Relaxed structures from a DFT study of interstitial Mo in Al5Mo (R-3c)

They can include metastable forms and reference structures, such as a clean host or a free molecule. Learned potentials proposed many of the starting structures, and made any amorphous part.

A periodic cell (Al160Mo33), relaxed in r2SCAN:
193
Lattice="9.8071 5.6621 8.7374 -9.8071 5.6621 8.7374 0 -11.3243 8.7374" pbc="T T T"
Al -1.457 0.005 2.222
Al 0.016 -2.85 4.32
Al -2.447 1.393 4.327
Al 2.449 1.404 4.325
Mo -2.385 -1.423 4.406
Mo -0.007 2.811 4.377
Al 0.039 -0.021 4.462
Al -0.788 -4.266 6.54
Al 4.057 1.423 6.517
Al 1.589 -5.723 6.556
Al 1.612 -2.811 6.563
Al -0.839 -1.479 6.574
Al -3.222 -0.024 6.558
Al 1.684 -0.018 6.588
Al -0.837 1.428 6.576
Al -3.302 2.75 6.557
Al 1.598 2.757 6.575
Al -5.683 4.221 6.553
Al -0.771 4.198 6.588
Al 4.11 4.202 6.573
Al 5.064 2.711 8.622
Al -0.008 -8.505 8.679
Mo 2.437 -7.095 8.739
Al -2.475 -4.295 8.662
Al 2.44 -4.266 8.68
Mo -0.02 -2.891 8.719
Mo 4.887 -2.853 8.741
Al -0.034 -0.066 8.72
Al -4.927 -0.038 8.665
Al 4.876 -0.043 8.685
Mo 2.541 1.437 8.721
Al -7.356 4.237 8.684
Al -2.467 4.23 8.675
Al 7.421 4.224 8.671
Al 2.354 4.28 8.663
Mo -4.921 5.641 8.742
Mo -9.793 5.652 8.736
Al -0.015 -5.685 8.795
Al -2.509 -1.511 8.755
Al 2.442 -1.429 8.81
Mo -2.485 1.376 8.75
Al -4.92 2.81 8.777
Mo 4.861 5.584 8.829
Al 0.022 2.785 8.892
Al 3.913 3.533 10.624
Al 0.809 -9.895 10.921
Al -1.605 -8.456 10.929
Al 3.278 -8.454 10.929
Al -4.067 -7.113 10.928
Al 0.832 -7.125 10.928
Al -1.697 -5.689 10.919
Al 3.206 -5.673 10.927
Al -4.089 -4.239 10.914
Al 0.83 -4.222 10.921
Al 5.715 -4.215 10.929
Al -1.645 -2.938 10.92
Al 3.256 -2.873 10.923
Al -4.242 -1.496 10.907
Al 0.683 -1.423 10.91
Al 5.622 -1.424 10.923
Al -1.971 -0.18 10.931
Al -6.553 0.014 10.918
Al 8.176 0.015 10.924
Al 3.156 0.063 10.946
Al -4.177 1.371 10.892
Al 5.703 1.356 10.888
Al -6.604 2.813 10.927
Al 8.163 2.782 10.936
Al -1.834 2.86 10.934
Al -8.948 4.268 10.93
Al -4.116 4.282 10.929
Al 0.67 4.508 10.933
Al 6.099 4.46 10.949
Al -6.531 5.611 10.927
Al -1.704 5.647 10.913
Mo 0.035 1.151 10.973
Al 3.237 5.903 10.978
Al 1.969 2.429 11.111
Al -7.371 -1.436 13.048
Al 7.321 -1.439 13.046
Al -0.019 2.822 13.019
Al 4.894 2.805 12.987
Mo 2.476 4.256 13.02
Al -2.477 7.074 13.044
Al -4.926 -5.688 13.052
Al -0.026 -5.691 13.053
Al 4.878 -5.678 13.067
Mo -2.487 -4.302 13.114
Mo 2.43 -4.282 13.114
Mo 7.33 -4.26 13.119
Al -2.493 -1.534 13.108
Al 2.396 -1.492 13.06
Mo -4.884 -0.023 13.084
Mo 4.859 -0.026 13.101
Al -2.419 1.398 13.133
Al -4.907 2.814 13.053
Mo -7.357 4.227 13.116
Mo -2.493 4.256 13.118
Al 2.399 7.119 13.092
Mo -4.912 8.487 13.096
Mo -0.027 8.499 13.118
Mo 4.886 8.475 13.102
Al -2.461 -7.104 13.179
Al 2.435 -7.097 13.177
Al -4.94 -2.869 13.164
Al -0.046 -2.88 13.167
Al 4.869 -2.855 13.173
Mo -0.079 -0.121 13.219
Al -7.359 1.392 13.17
Al 7.338 1.393 13.156
Al -4.913 5.642 13.166
Al 4.913 5.635 13.156
Al -0.037 5.675 13.184
Al 2.397 1.269 13.278
Al -3.245 8.436 15.239
Al -3.313 -5.65 15.3
Al 1.569 -5.624 15.283
Al 6.477 -5.639 15.319
Al -5.761 -4.312 15.293
Al -0.88 -4.323 15.299
Al 4.03 -4.333 15.316
Al 8.943 -4.301 15.301
Al -3.267 -2.875 15.311
Al 1.632 -2.853 15.291
Al 6.568 -2.856 15.299
Al -8.135 -2.843 15.291
Al -5.757 -1.379 15.285
Al -0.893 -1.432 15.33
Al 4.02 -1.395 15.29
Al 8.94 -1.39 15.291
Al -3.29 -0.06 15.285
Al 6.483 -0.074 15.28
Al -5.673 1.392 15.286
Al -0.791 1.404 15.3
Al 4.129 1.397 15.286
Al -3.311 2.844 15.288
Al 6.491 2.842 15.263
Al 1.581 2.866 15.26
Al -5.75 4.179 15.292
Al -0.867 4.177 15.28
Al 4.046 4.167 15.254
Al -3.233 5.644 15.293
Al 1.683 5.639 15.274
Al -0.839 7.108 15.296
Al 4.051 7.094 15.285
Al 1.597 8.448 15.306
Al -0.762 9.907 15.287
Al 1.548 -0.102 15.354
Al -4.934 -2.837 17.421
Al -0.043 -2.834 17.421
Al 4.879 -2.849 17.415
Al -2.482 1.4 17.415
Al 2.419 1.401 17.407
Al -0.004 5.633 17.411
Mo -0.04 -5.637 17.472
Al -7.356 -4.257 17.53
Al -2.485 -4.248 17.532
Al 2.402 -4.22 17.519
Mo -2.488 -1.432 17.493
Mo 2.428 -1.427 17.486
Mo 7.333 -1.445 17.477
Al -4.923 -0.012 17.53
Al 4.874 -0.026 17.526
Mo -0.014 2.811 17.472
Mo 4.867 2.793 17.455
Al -2.469 4.224 17.539
Al 2.433 4.221 17.512
Mo -2.414 7.044 17.464
Mo 2.436 7.054 17.471
Al 0.017 8.47 17.536
Al 7.354 -4.282 17.55
Al -0.045 -0.011 17.555
Al 3.242 2.756 19.647
Al -4.169 -4.245 19.657
Al 0.714 -4.167 19.662
Al 5.688 -4.182 19.655
Al -1.654 -2.777 19.669
Al 3.272 -2.725 19.666
Al -4.094 -1.458 19.663
Al 0.812 -1.438 19.673
Al -1.722 -0.002 19.67
Al 3.193 0.009 19.656
Al 0.811 1.449 19.665
Al -1.639 2.773 19.661
Al 0.745 4.221 19.658
Al 0.833 7.003 19.66
Al -0.026 0.001 21.797
Mo 2.431 1.401 21.848
Mo -0.013 5.636 21.842
Al -2.473 -1.399 21.899
Al 2.427 -1.406 21.913
Al -0.023 2.82 21.905
Al 1.6 0.04 24.034

A periodic cell (Al160Mo33), relaxed in r2SCAN:
193
Lattice="9.8071 5.6621 8.7374 -9.8071 5.6621 8.7374 0 -11.3243 8.7374" pbc="T T T"
Al 0.832 -1.354 2.212
Al 0.744 1.421 2.192
Al -0.142 -2.86 4.195
Al -2.439 1.376 4.34
Al 2.456 1.451 4.289
Mo -4.902 2.8 4.388
Mo 2.483 -1.434 4.453
Al -0.005 0.01 4.453
Al 0.648 -1.908 6.361
Al -0.862 -6.998 6.55
Al -0.807 -4.12 6.527
Mo -1.426 -0.873 6.499
Al -3.582 0.199 6.541
Al 1.8 0.256 6.539
Al 4.115 1.542 6.548
Al -0.881 1.6 6.538
Al 1.586 -5.678 6.584
Al -3.331 -2.721 6.562
Al -3.341 2.885 6.581
Al 1.599 2.881 6.559
Al 2.576 -3.04 6.849
Mo 4.826 -2.836 8.643
Al -0.017 -0.045 8.581
Al -0.017 -8.492 8.671
Al -2.456 -4.248 8.662
Al -5.003 -0.001 8.717
Al 4.914 0.054 8.691
Mo -2.491 1.422 8.722
Mo 7.345 1.429 8.724
Mo 2.465 1.46 8.738
Al -7.376 4.248 8.697
Al -2.467 4.248 8.695
Al 2.446 4.273 8.678
Al 7.334 4.278 8.655
Mo -4.92 5.662 8.739
Mo 9.794 5.662 8.738
Al -0.039 -5.663 8.788
Mo 0.075 -2.9 8.751
Al -2.514 -1.422 8.753
Al 2.443 -1.317 8.809
Al -4.937 2.83 8.807
Al -0.01 2.834 8.798
Al 4.892 2.864 8.789
Al 2.439 -4.448 8.851
Al -1.632 -8.453 10.922
Al 0.832 -7.12 10.916
Al -1.696 -5.673 10.918
Al -4.068 -4.219 10.909
Al 5.722 -4.185 10.891
Al -1.614 -2.886 10.885
Al 3.254 -2.876 10.899
Al -4.14 -1.431 10.898
Al 0.746 -1.423 10.897
Al 5.63 -1.412 10.894
Al -6.541 0.044 10.947
Al -1.622 0.021 10.897
Al 3.281 0.074 10.927
Al 8.168 0.066 10.92
Al 0.81 1.349 10.884
Al -4.072 1.36 10.914
Al 5.713 1.405 10.919
Al -1.709 2.817 10.916
Al 3.183 2.845 10.911
Al 8.053 2.853 10.856
Al -4.078 4.284 10.925
Al 0.817 4.289 10.91
Al 5.681 4.302 10.88
Al -6.522 5.607 10.935
Al -1.626 5.614 10.92
Al 3.244 5.636 10.899
Al 8.188 5.632 10.91
Al 5.67 7.064 10.925
Al 3.243 -5.714 10.971
Al 0.821 -4.22 10.956
Al -6.615 2.824 10.956
Al -4.914 -5.673 13.04
Al -0.011 -5.666 13.044
Al 4.919 -5.638 13.048
Al -2.439 -1.462 13.01
Al 2.438 -1.412 13.033
Al 7.329 -1.4 13.037
Al -0.016 2.824 13.031
Al 4.85 2.844 13.043
Mo 7.223 4.253 12.991
Al -2.444 7.101 13.034
Al 2.412 7.088 13.046
Mo -0.001 -8.455 13.092
Mo 4.907 -8.469 13.092
Mo -2.458 -4.257 13.094
Mo 2.454 -4.245 13.114
Mo 7.342 -4.234 13.091
Al 0 -2.837 13.148
Al 4.889 -2.82 13.143
Al -7.371 -1.414 13.054
Mo -4.865 -0.063 13.066
Mo -0.009 -0.006 13.095
Mo 4.874 0 13.096
Mo 9.774 0.023 13.109
Al -2.458 1.398 13.146
Al 7.273 1.423 13.15
Al -4.911 2.807 13.053
Mo 2.398 4.247 13.096
Mo -2.465 4.25 13.108
Al 4.792 5.636 13.102
Al -4.883 5.726 13.118
Al -2.456 -7.085 13.157
Al 2.447 -7.06 13.165
Al -4.9 -2.857 13.153
Al -7.371 1.408 13.223
Al 2.425 1.421 13.157
Al -0.022 5.666 13.158
Al -5.517 4.392 15.232
Al -5.705 -7.06 15.292
Al -0.79 -7.036 15.281
Al 4.135 -7.036 15.278
Al -3.306 -5.616 15.283
Al 1.606 -5.592 15.29
Al 6.505 -5.59 15.277
Al -5.766 -4.3 15.287
Al -0.847 -4.28 15.283
Al 4.058 -4.263 15.284
Al 8.949 -4.274 15.286
Al -3.218 -2.859 15.28
Al -8.147 -2.829 15.286
Al 1.685 -2.821 15.281
Al 6.574 -2.813 15.281
Al -5.756 -1.434 15.274
Al -0.798 -1.404 15.289
Al 4.057 -1.369 15.283
Al -3.164 -0.154 15.251
Al 1.613 -0.039 15.281
Al 6.507 -0.012 15.287
Al -5.335 1.193 15.261
Al -0.759 1.406 15.281
Al 4.126 1.415 15.289
Al -3.218 2.889 15.292
Al 1.591 2.869 15.29
Al -0.826 4.211 15.282
Al 4 4.2 15.29
Al -3.164 5.71 15.281
Al 1.651 5.666 15.296
Al -0.836 7.145 15.291
Al 3.951 7.17 15.303
Al -3.28 8.484 15.275
Al 1.568 8.477 15.3
Al -4.903 -2.86 17.412
Al 0.002 -2.838 17.417
Al 4.895 -2.823 17.417
Al -2.471 1.397 17.397
Al 2.436 1.415 17.415
Al -0.026 5.672 17.422
Mo -0.015 -5.66 17.468
Mo 4.883 -5.641 17.454
Al -7.371 -4.261 17.536
Al -2.449 -4.253 17.526
Al 2.443 -4.225 17.526
Al 7.339 -4.23 17.533
Mo -7.354 -1.467 17.483
Mo -2.441 -1.435 17.474
Mo 2.441 -1.414 17.47
Mo 7.339 -1.415 17.469
Al -4.879 -0.07 17.539
Al -0.003 -0.002 17.531
Al 4.892 -0.002 17.53
Mo -0.025 2.833 17.471
Mo 4.854 2.816 17.49
Al 2.41 4.24 17.548
Al -2.468 4.256 17.533
Mo 2.411 7.088 17.493
Al -0.018 8.512 17.54
Al -4.133 -4.239 19.641
Al -1.693 0.011 19.646
Al -1.629 2.79 19.648
Al 0.752 -4.247 19.655
Al -6.511 -2.799 19.652
Al -1.605 -2.783 19.65
Al 3.294 -2.783 19.662
Al -4.048 -1.466 19.66
Al 0.838 -1.456 19.656
Al 5.736 -1.471 19.662
Al 3.206 0.007 19.654
Al 0.826 1.469 19.657
Al 3.279 2.794 19.67
Al 0.737 4.255 19.667
Al 0.835 7.029 19.662
Mo -0.012 -2.823 21.837
Al -0.01 0.012 21.78
Mo 2.435 1.411 21.842
Al -2.452 -1.394 21.888
Al 2.438 -1.415 21.899
Al -0.026 2.846 21.902
Al -0.78 -1.396 24.019
Al 1.587 0.047 24.027

A periodic cell (Al160Mo33), relaxed in r2SCAN:
193
Lattice="9.8071 5.6621 8.7374 -9.8071 5.6621 8.7374 0 -11.3243 8.7374" pbc="T T T"
Al -1.599 -0.055 2.195
Al 0.771 1.397 2.19
Al 0.032 -2.744 4.247
Al -2.456 1.422 4.298
Al 2.452 1.425 4.302
Al -0.014 -0.002 4.453
Al -0.491 -4.119 6.337
Al -0.835 -6.992 6.546
Al -3.254 0.029 6.54
Al 1.681 0.024 6.543
Al -0.845 1.505 6.538
Al 4.059 1.468 6.547
Al 1.612 2.811 6.544
Al -3.308 2.853 6.501
Al 1.663 -2.694 6.558
Al 6.513 2.794 6.551
Al -0.916 -1.382 6.657
Al -3.223 -2.726 6.753
Al -1.91 -4.942 8.108
Al -4.989 -0.017 8.635
Al 0.011 -8.534 8.671
Al 2.503 -4.21 8.662
Mo -0.002 -2.919 8.724
Al 0.056 0.032 8.704
Al 4.921 0.018 8.669
Mo -7.345 1.434 8.726
Mo 2.451 1.429 8.734
Mo -2.431 1.634 8.692
Al 7.364 4.236 8.684
Al -7.347 4.259 8.666
Al -2.455 4.336 8.658
Al 2.461 4.262 8.67
Mo -9.795 5.656 8.728
Mo 4.904 5.655 8.728
Al 0.292 -5.738 8.842
Al 2.496 -1.399 8.772
Al 4.909 2.838 8.795
Al -4.904 2.87 8.772
Al 0.018 2.886 8.797
Mo -2.471 -0.867 8.908
Al -2.754 -3.206 9.361
Al -1.723 -5.487 10.765
Al -1.594 -8.434 10.923
Al 0.866 -7.16 10.947
Al 3.217 -5.662 10.911
Al 0.844 -4.152 10.938
Al 3.325 -2.867 10.921
Al -4.125 -1.393 10.905
Al 5.679 -1.411 10.91
Al 0.929 -1.339 10.9
Al -6.516 0.055 10.919
Al 3.327 0.077 10.911
Al 8.194 0.061 10.926
Al -4.021 1.34 10.877
Al -8.954 1.377 10.906
Al 0.892 1.441 10.944
Al 5.766 1.388 10.927
Al -6.568 2.844 10.908
Al 8.126 2.826 10.927
Al -1.676 2.928 10.918
Al 3.248 2.854 10.924
Al -8.932 4.308 10.894
Al -4.05 4.292 10.901
Al 0.858 4.323 10.923
Al 5.756 4.293 10.926
Al -6.495 5.632 10.911
Al 3.31 5.627 10.919
Al -1.599 5.672 10.924
Al -4.3 -4.251 11.028
Al -1.523 0.227 10.984
Al -1.356 -2.47 11.151
Al -0.033 -5.651 13
Al 4.905 -5.665 13.034
Mo -2.458 -4.184 13.042
Al -7.355 -1.403 13.026
Al 7.374 -1.436 13.025
Al -4.895 2.852 13.017
Al 0.008 2.855 13.047
Al -2.449 7.095 13.048
Al 2.46 7.087 13.033
Mo -0.001 -8.485 13.099
Mo 4.905 -8.487 13.102
Al -2.438 -7.024 13.116
Al -4.929 -5.695 13.076
Mo 2.454 -4.241 13.09
Al 2.479 -1.403 13.054
Al -2.507 -1.322 13.137
Mo -4.913 0.028 13.1
Mo 0.016 -0.01 13.096
Mo 4.883 -0.006 13.072
Al -7.356 1.453 13.146
Al 4.937 2.824 13.072
Mo 7.355 4.219 13.113
Mo -7.341 4.272 13.088
Mo -2.448 4.275 13.106
Mo 2.455 4.261 13.099
Al -4.896 5.682 13.149
Al 2.456 -7.069 13.156
Al -4.91 -2.787 13.166
Al 0.069 -2.828 13.242
Al 4.912 -2.838 13.157
Al 2.458 1.427 13.168
Al 7.349 1.415 13.223
Al -2.465 1.47 13.15
Al 0.008 5.679 13.162
Al 4.913 5.661 13.155
Al -3.302 -5.572 15.246
Al 6.356 -0.219 15.185
Al -8.105 -0.056 15.241
Al 4.045 4.19 15.248
Al -5.683 -7.062 15.278
Al -0.79 -7.075 15.279
Al 4.134 -7.08 15.282
Al 6.515 -5.654 15.278
Al 1.587 -5.62 15.262
Al -5.747 -4.273 15.275
Al -0.861 -4.295 15.27
Al 4.058 -4.313 15.272
Al 1.693 -2.852 15.312
Al 6.588 -2.921 15.275
Al -8.111 -2.831 15.269
Al -3.211 -2.814 15.278
Al -5.715 -1.363 15.287
Al -0.85 -1.356 15.293
Al 4.004 -1.405 15.287
Al -3.302 0.001 15.304
Al 1.601 -0.044 15.276
Al -5.659 1.444 15.265
Al -0.764 1.427 15.275
Al 4.138 1.4 15.287
Al -3.284 2.9 15.29
Al 1.619 2.875 15.287
Al -5.716 4.235 15.265
Al -0.835 4.216 15.283
Al -3.21 5.682 15.283
Al 1.685 5.679 15.278
Al -0.842 7.132 15.284
Al 4.066 7.143 15.263
Al 1.606 8.46 15.287
Al 4.885 -2.852 17.395
Al -4.888 -2.83 17.409
Al -0.007 -2.828 17.408
Al -2.445 1.431 17.41
Al 2.406 1.391 17.403
Al -0.006 5.677 17.406
Mo -4.899 -5.636 17.458
Mo 0.004 -5.637 17.462
Al 2.452 -4.257 17.527
Al 7.368 -4.3 17.535
Al -7.346 -4.245 17.525
Al -2.451 -4.222 17.516
Mo 7.337 -1.585 17.452
Mo -7.316 -1.435 17.461
Mo -2.454 -1.405 17.471
Mo 2.43 -1.429 17.469
Al -4.895 0.009 17.529
Al -0.011 0 17.525
Al 4.925 0.01 17.517
Mo -4.898 2.844 17.463
Mo -0.019 2.838 17.466
Mo 4.702 2.822 17.458
Al -2.443 4.262 17.53
Al 2.401 4.267 17.516
Mo -2.448 7.084 17.472
Al 0.004 8.501 17.53
Al 0.778 -4.226 19.649
Al 5.688 -4.237 19.644
Al 3.296 -2.785 19.643
Al 5.757 -1.453 19.636
Al 3.179 -0.018 19.634
Al -1.612 2.787 19.649
Al 3.209 2.827 19.637
Al 0.748 4.253 19.65
Al -4.124 -4.24 19.654
Al -6.494 -2.792 19.654
Al -1.609 -2.78 19.651
Al -4.061 -1.455 19.651
Al 0.828 -1.463 19.65
Al -1.688 0.002 19.651
Al -4.053 1.46 19.651
Al 0.812 1.456 19.655
Mo 0.003 -2.827 21.84
Mo 4.899 -2.81 21.812
Al 0.002 -0.002 21.777
Mo -2.449 1.401 21.831
Mo 2.46 1.417 21.815
Mo 0.017 5.652 21.809
Al -2.446 -1.416 21.892
Al 2.44 -1.42 21.889
Al 0.004 2.828 21.9
Al -0.763 -1.411 24.02
Al 1.615 0.051 24.012
Al -0.839 1.376 24.019
